Relaxed structures from a DFT study of the reaction Cl* + H* → HCl(g) (recombinative desorption) at the two atoms of one dimer (Ge-Cl and Ge-H) on otherwise H-covered Ge0.875Sn0.125(001)-2×1, strained to the lattice of Ge (−1.9%)

They can include metastable forms and reference structures, such as a clean host or a free molecule. Learned potentials proposed many of the starting structures, and made any amorphous part.

A slab (ClGe99H47Sn13), relaxed in r2SCAN+rVV10 with the first 64 atoms held:
160
Lattice="16.001 0 0 0 16.001 0 0 0 25" pbc="T T F"
H 14.001 0.708 6
H 14.001 3.292 6
H 14.001 4.708 6
H 14.001 7.292 6
H 2 0.843 6.119
H 6 0.843 6.119
H 10.001 0.843 6.119
H 2 3.157 6.119
H 6 3.157 6.119
H 10.001 3.157 6.119
H 2 4.844 6.119
H 6 4.844 6.119
H 10.001 4.844 6.119
H 2 7.157 6.119
H 6 7.157 6.119
H 10.001 7.157 6.119
H 2 8.844 6.119
H 6 8.844 6.119
H 10.001 8.844 6.119
H 14.001 8.844 6.119
H 2 11.157 6.119
H 6 11.157 6.119
H 10.001 11.157 6.119
H 14.001 11.157 6.119
H 2 12.844 6.119
H 6 12.844 6.119
H 10.001 12.844 6.119
H 14.001 12.844 6.119
H 2 15.158 6.119
H 6 15.158 6.119
H 10.001 15.158 6.119
H 14.001 15.158 6.119
Ge 2 2 7.136
Ge 6 2 7.136
Ge 10.001 2 7.136
Sn 14.001 2 7.136
Ge 2 6 7.136
Ge 6 6 7.136
Ge 10.001 6 7.136
Sn 14.001 6 7.136
Ge 2 10.001 7.136
Ge 6 10.001 7.136
Ge 10.001 10.001 7.136
Ge 14.001 10.001 7.136
Ge 2 14.001 7.136
Ge 6 14.001 7.136
Ge 10.001 14.001 7.136
Ge 14.001 14.001 7.136
Ge 0 2 8.596
Sn 4 2 8.596
Ge 8.001 2 8.596
Ge 12.001 2 8.596
Sn 0 6 8.596
Ge 4 6 8.596
Ge 8.001 6 8.596
Ge 12.001 6 8.596
Ge 0 10.001 8.596
Ge 4 10.001 8.596
Ge 8.001 10.001 8.596
Ge 12.001 10.001 8.596
Ge 0 14.001 8.596
Ge 4 14.001 8.596
Ge 8.001 14.001 8.596
Ge 12.001 14.001 8.596
Ge 8.008 0.003 10.037
Ge 12.025 0.001 10.033
Ge 7.873 4.007 9.988
Ge 12.079 3.993 9.989
Ge 3.996 7.996 10.011
Ge 11.964 8.006 9.986
Ge 4.025 12.006 9.997
Ge 8.003 12.006 10.001
Ge 12.045 11.998 10.023
Ge 15.99 12 10.017
Ge 15.941 15.998 10.019
Ge 15.993 3.898 10.115
Ge 3.984 4.097 10.109
Ge 0.085 8.107 10.072
Sn 7.969 7.99 10.197
Sn 4.045 15.903 10.28
Ge 2.011 12.006 11.388
Ge 10.025 11.994 11.376
Ge 10.022 15.976 11.399
Ge 13.992 3.86 11.522
Ge 1.979 4.001 11.47
Sn 9.984 4.024 11.475
Ge 2.046 8.03 11.451
Ge 14.022 12.039 11.53
Ge 6.021 12.085 11.47
Ge 1.827 15.982 11.536
Ge 13.988 15.993 11.539
Ge 5.958 4.016 11.561
Ge 5.834 7.927 11.636
Ge 10.136 8.033 11.567
Sn 14.002 8.102 11.577
Ge 6.18 15.987 11.718
Ge 1.936 2.008 12.849
Ge 1.95 6.015 12.825
Ge 2.025 10.034 12.822
Ge 1.949 13.959 12.841
Ge 10.021 13.975 12.756
Ge 10.011 1.885 12.887
Ge 10.122 10.067 12.853
Ge 5.935 2.036 13.043
Ge 10.06 6.098 13.004
Ge 14.01 14.007 12.988
Ge 13.968 1.945 13.056
Ge 5.873 5.96 13.089
Sn 6.004 10.053 13.137
Ge 14.034 10.168 13.139
Ge 6.069 13.96 13.098
Sn 13.991 5.877 13.183
Ge 3.857 2.042 14.338
Ge 3.899 13.92 14.339
Ge 11.92 13.995 14.294
Ge 0.059 2.027 14.397
Ge 11.892 1.965 14.42
Ge 3.806 6.007 14.39
Ge 0.143 10.034 14.383
Ge 8.276 10.075 14.448
Ge 8.19 13.922 14.375
Ge 0.057 13.972 14.379
Ge 0.194 5.986 14.51
Ge 3.796 10.028 14.508
Ge 11.972 10.077 14.45
Sn 8.038 1.946 14.603
Sn 8.015 6.045 14.636
Ge 11.854 5.988 14.634
Ge 3.264 3.999 15.649
Ge 0.785 3.966 15.725
Ge 0.737 8.038 15.692
Ge 3.217 7.995 15.697
Ge 0.7 12.018 15.694
Ge 3.183 12.029 15.714
Ge 8.875 12.034 15.714
Ge 11.349 12.073 15.69
Ge 11.328 15.93 15.659
Ge 0.582 15.993 15.656
Ge 11.3 3.927 15.803
Ge 11.39 8.092 15.787
Ge 8.899 8.19 15.827
Ge 8.839 15.788 15.79
Sn 3.248 15.98 15.806
Ge 8.836 3.975 15.997
H 15.919 15.98 17.044
H 3.874 3.968 17.059
H 3.781 7.955 17.125
H 0.171 8.084 17.121
H 0.13 11.986 17.122
H 3.744 12.102 17.143
H 8.291 12.06 17.132
H 11.939 12.165 17.105
H 11.935 15.845 17.07
H 11.943 3.838 17.197
H 0.259 3.959 17.17
H 11.934 8.182 17.221
H 8.379 15.589 17.244
H 3.865 15.986 17.411
H 8.377 3.961 17.461
Cl 8.211 8.503 17.885

A slab (Ge99H46Sn13), relaxed in r2SCAN+rVV10 with the first 64 atoms held:
158
Lattice="16.001 0 0 0 16.001 0 0 0 25" pbc="T T F"
H 14.001 0.708 6
H 14.001 3.292 6
H 14.001 4.708 6
H 14.001 7.292 6
H 2 0.843 6.119
H 6 0.843 6.119
H 10.001 0.843 6.119
H 2 3.157 6.119
H 6 3.157 6.119
H 10.001 3.157 6.119
H 2 4.844 6.119
H 6 4.844 6.119
H 10.001 4.844 6.119
H 2 7.157 6.119
H 6 7.157 6.119
H 10.001 7.157 6.119
H 2 8.844 6.119
H 6 8.844 6.119
H 10.001 8.844 6.119
H 14.001 8.844 6.119
H 2 11.157 6.119
H 6 11.157 6.119
H 10.001 11.157 6.119
H 14.001 11.157 6.119
H 2 12.844 6.119
H 6 12.844 6.119
H 10.001 12.844 6.119
H 14.001 12.844 6.119
H 2 15.158 6.119
H 6 15.158 6.119
H 10.001 15.158 6.119
H 14.001 15.158 6.119
Ge 2 2 7.136
Ge 6 2 7.136
Ge 10.001 2 7.136
Sn 14.001 2 7.136
Ge 2 6 7.136
Ge 6 6 7.136
Ge 10.001 6 7.136
Sn 14.001 6 7.136
Ge 2 10.001 7.136
Ge 6 10.001 7.136
Ge 10.001 10.001 7.136
Ge 14.001 10.001 7.136
Ge 2 14.001 7.136
Ge 6 14.001 7.136
Ge 10.001 14.001 7.136
Ge 14.001 14.001 7.136
Ge 0 2 8.596
Sn 4 2 8.596
Ge 8.001 2 8.596
Ge 12.001 2 8.596
Sn 0 6 8.596
Ge 4 6 8.596
Ge 8.001 6 8.596
Ge 12.001 6 8.596
Ge 0 10.001 8.596
Ge 4 10.001 8.596
Ge 8.001 10.001 8.596
Ge 12.001 10.001 8.596
Ge 0 14.001 8.596
Ge 4 14.001 8.596
Ge 8.001 14.001 8.596
Ge 12.001 14.001 8.596
Ge 8.012 0.003 10.037
Ge 12.027 0 10.032
Ge 7.87 4.007 9.987
Ge 12.066 3.998 9.998
Ge 3.994 7.995 10.008
Ge 11.976 8.004 9.988
Ge 4.027 12.005 9.997
Ge 8.006 12.006 9.999
Ge 12.054 11.999 10.019
Ge 15.989 11.999 10.017
Ge 15.943 15.998 10.017
Ge 15.981 3.899 10.118
Ge 3.975 4.096 10.108
Ge 0.082 8.106 10.072
Sn 7.978 7.99 10.197
Sn 4.048 15.902 10.281
Ge 2.045 8.029 11.447
Ge 2.013 12.004 11.386
Ge 10.033 12.006 11.364
Ge 10.025 15.984 11.399
Ge 13.981 3.87 11.533
Ge 1.971 3.999 11.468
Sn 9.964 4.05 11.495
Ge 14.025 12.03 11.534
Ge 6.025 12.082 11.469
Ge 1.829 15.98 11.535
Ge 13.992 15.993 11.535
Ge 5.953 4.003 11.555
Ge 5.837 7.924 11.625
Ge 10.143 8.047 11.569
Sn 14.009 8.098 11.591
Ge 6.184 15.981 11.719
Ge 1.935 2.006 12.847
Ge 1.944 6.014 12.819
Ge 2.03 10.032 12.819
Ge 10.172 10.086 12.841
Ge 1.952 13.957 12.84
Ge 10.028 13.979 12.752
Ge 10.015 1.893 12.885
Ge 5.937 2.029 13.046
Ge 10.086 6.137 13.046
Ge 14.014 14.007 12.982
Ge 13.968 1.944 13.052
Ge 5.859 5.955 13.069
Sn 6.011 10.042 13.13
Ge 6.074 13.952 13.099
Sn 13.958 5.88 13.213
Ge 14.019 10.165 13.153
Ge 3.856 2.039 14.337
Ge 3.902 13.919 14.337
Ge 11.929 13.988 14.289
Ge 0.057 2.026 14.396
Ge 11.898 1.971 14.419
Ge 3.801 6.003 14.384
Ge 0.143 10.031 14.373
Ge 8.295 10.04 14.428
Ge 8.199 13.89 14.373
Ge 0.059 13.969 14.376
Ge 0.187 5.987 14.503
Ge 3.803 10.026 14.504
Ge 11.979 9.978 14.498
Sn 8.043 1.916 14.601
Sn 7.964 5.991 14.678
Ge 11.854 6.095 14.717
Ge 9.234 8.092 15.485
Ge 3.262 3.997 15.645
Ge 0.782 3.969 15.721
Ge 0.736 8.037 15.686
Ge 3.216 7.993 15.688
Ge 0.701 12.012 15.689
Ge 3.185 12.027 15.71
Ge 8.923 11.998 15.698
Ge 11.398 12.039 15.663
Ge 11.338 15.925 15.652
Ge 0.581 15.991 15.653
Ge 11.343 3.958 15.784
Ge 8.849 15.758 15.789
Sn 3.248 15.977 15.804
Ge 8.879 3.931 15.994
Ge 11.622 8.125 16.201
H 15.922 15.976 17.043
H 3.875 3.971 17.055
H 3.784 7.948 17.117
H 0.179 8.084 17.118
H 0.137 11.981 17.119
H 8.321 12.01 17.112
H 3.747 12.099 17.139
H 11.947 12.172 17.094
H 11.94 15.844 17.066
H 11.944 3.821 17.196
H 0.261 3.959 17.167
H 8.389 15.574 17.244
H 3.865 15.985 17.41
H 8.399 3.946 17.452

A slab (Ge99H46Sn13), relaxed in r2SCAN+rVV10 with the first 64 atoms held:
158
Lattice="16.001 0 0 0 16.001 0 0 0 25" pbc="T T F"
H 14.001 0.708 6
H 14.001 3.292 6
H 14.001 4.708 6
H 14.001 7.292 6
H 2 0.843 6.119
H 6 0.843 6.119
H 10.001 0.843 6.119
H 2 3.157 6.119
H 6 3.157 6.119
H 10.001 3.157 6.119
H 2 4.844 6.119
H 6 4.844 6.119
H 10.001 4.844 6.119
H 2 7.157 6.119
H 6 7.157 6.119
H 10.001 7.157 6.119
H 2 8.844 6.119
H 6 8.844 6.119
H 10.001 8.844 6.119
H 14.001 8.844 6.119
H 2 11.157 6.119
H 6 11.157 6.119
H 10.001 11.157 6.119
H 14.001 11.157 6.119
H 2 12.844 6.119
H 6 12.844 6.119
H 10.001 12.844 6.119
H 14.001 12.844 6.119
H 2 15.158 6.119
H 6 15.158 6.119
H 10.001 15.158 6.119
H 14.001 15.158 6.119
Ge 2 2 7.136
Ge 6 2 7.136
Ge 10.001 2 7.136
Sn 14.001 2 7.136
Ge 2 6 7.136
Ge 6 6 7.136
Ge 10.001 6 7.136
Sn 14.001 6 7.136
Ge 2 10.001 7.136
Ge 6 10.001 7.136
Ge 10.001 10.001 7.136
Ge 14.001 10.001 7.136
Ge 2 14.001 7.136
Ge 6 14.001 7.136
Ge 10.001 14.001 7.136
Ge 14.001 14.001 7.136
Ge 0 2 8.596
Sn 4 2 8.596
Ge 8.001 2 8.596
Ge 12.001 2 8.596
Sn 0 6 8.596
Ge 4 6 8.596
Ge 8.001 6 8.596
Ge 12.001 6 8.596
Ge 0 10.001 8.596
Ge 4 10.001 8.596
Ge 8.001 10.001 8.596
Ge 12.001 10.001 8.596
Ge 0 14.001 8.596
Ge 4 14.001 8.596
Ge 8.001 14.001 8.596
Ge 12.001 14.001 8.596
Ge 8.003 0.002 10.035
Ge 12.022 0.001 10.033
Ge 7.881 4.011 9.995
Ge 12.087 3.993 9.988
Ge 4.001 7.997 10.011
Ge 11.961 8.007 9.978
Ge 4.027 12.004 10.001
Ge 7.994 12.007 9.998
Ge 12.038 11.996 10.027
Ge 15.987 11.999 10.017
Ge 15.938 15.998 10.019
Ge -0.001 3.898 10.115
Ge 3.998 4.099 10.114
Ge 0.09 8.106 10.071
Sn 7.957 7.989 10.2
Sn 4.039 15.903 10.278
Ge 2.049 8.028 11.449
Ge 2.009 12.005 11.386
Ge 10.011 12 11.375
Ge 10.016 15.98 11.395
Ge 13.998 3.852 11.521
Ge 1.988 4 11.467
Sn 10.001 4.027 11.482
Ge 14.016 12.037 11.53
Ge 6.022 12.072 11.482
Ge 1.823 15.981 11.536
Ge 13.984 15.99 11.54
Ge 5.969 4.032 11.577
Ge 5.826 7.929 11.649
Ge 10.136 8.037 11.557
Sn 13.998 8.103 11.563
Ge 6.172 15.988 11.712
Ge 1.935 2.007 12.848
Ge 1.958 6.013 12.823
Ge 2.022 10.033 12.819
Ge 10.071 10.064 12.847
Ge 1.945 13.957 12.84
Ge 10.01 13.981 12.753
Ge 10.004 1.884 12.887
Ge 5.934 2.036 13.037
Ge 10.042 6.121 13.018
Ge 14.004 14.004 12.99
Ge 13.965 1.941 13.06
Ge 5.914 5.974 13.119
Ge 14.029 10.156 13.132
Ge 6.062 13.961 13.091
Sn 14 5.882 13.168
Sn 6.035 10.045 13.167
Ge 3.857 2.042 14.336
Ge 3.895 13.919 14.336
Ge 11.91 13.982 14.29
Ge 11.884 1.947 14.419
Ge 0.058 2.025 14.396
Ge 3.819 6.008 14.384
Ge 0.139 10.031 14.381
Ge 11.957 10.076 14.436
Ge 8.177 13.923 14.369
Ge 0.053 13.97 14.378
Ge 0.198 5.982 14.506
Ge 8.289 9.946 14.529
Ge 3.798 10.026 14.498
Sn 8.028 1.962 14.601
Ge 11.889 5.935 14.667
Sn 8.04 6.217 14.704
Ge 10.969 8.047 15.442
Ge 3.266 4.002 15.644
Ge 0.787 3.963 15.723
Ge 0.733 8.035 15.689
Ge 3.213 7.994 15.687
Ge 0.695 12.016 15.692
Ge 3.179 12.024 15.707
Ge 8.83 12.003 15.678
Ge 11.302 12.064 15.677
Ge 11.315 15.914 15.658
Ge 0.581 15.991 15.655
Ge 11.241 3.889 15.804
Ge 8.824 15.792 15.785
Sn 3.248 15.98 15.802
Ge 8.779 4.031 15.962
Ge 8.646 8.259 16.332
H 15.92 15.978 17.044
H 3.871 3.966 17.057
H 3.771 7.959 17.12
H 0.169 8.078 17.119
H 0.127 11.982 17.12
H 3.736 12.099 17.139
H 8.288 12.064 17.116
H 11.916 12.136 17.084
H 11.923 15.833 17.07
H 11.902 3.819 17.192
H 0.259 3.96 17.168
H 8.368 15.59 17.24
H 8.367 3.955 17.442
H 3.859 15.985 17.411
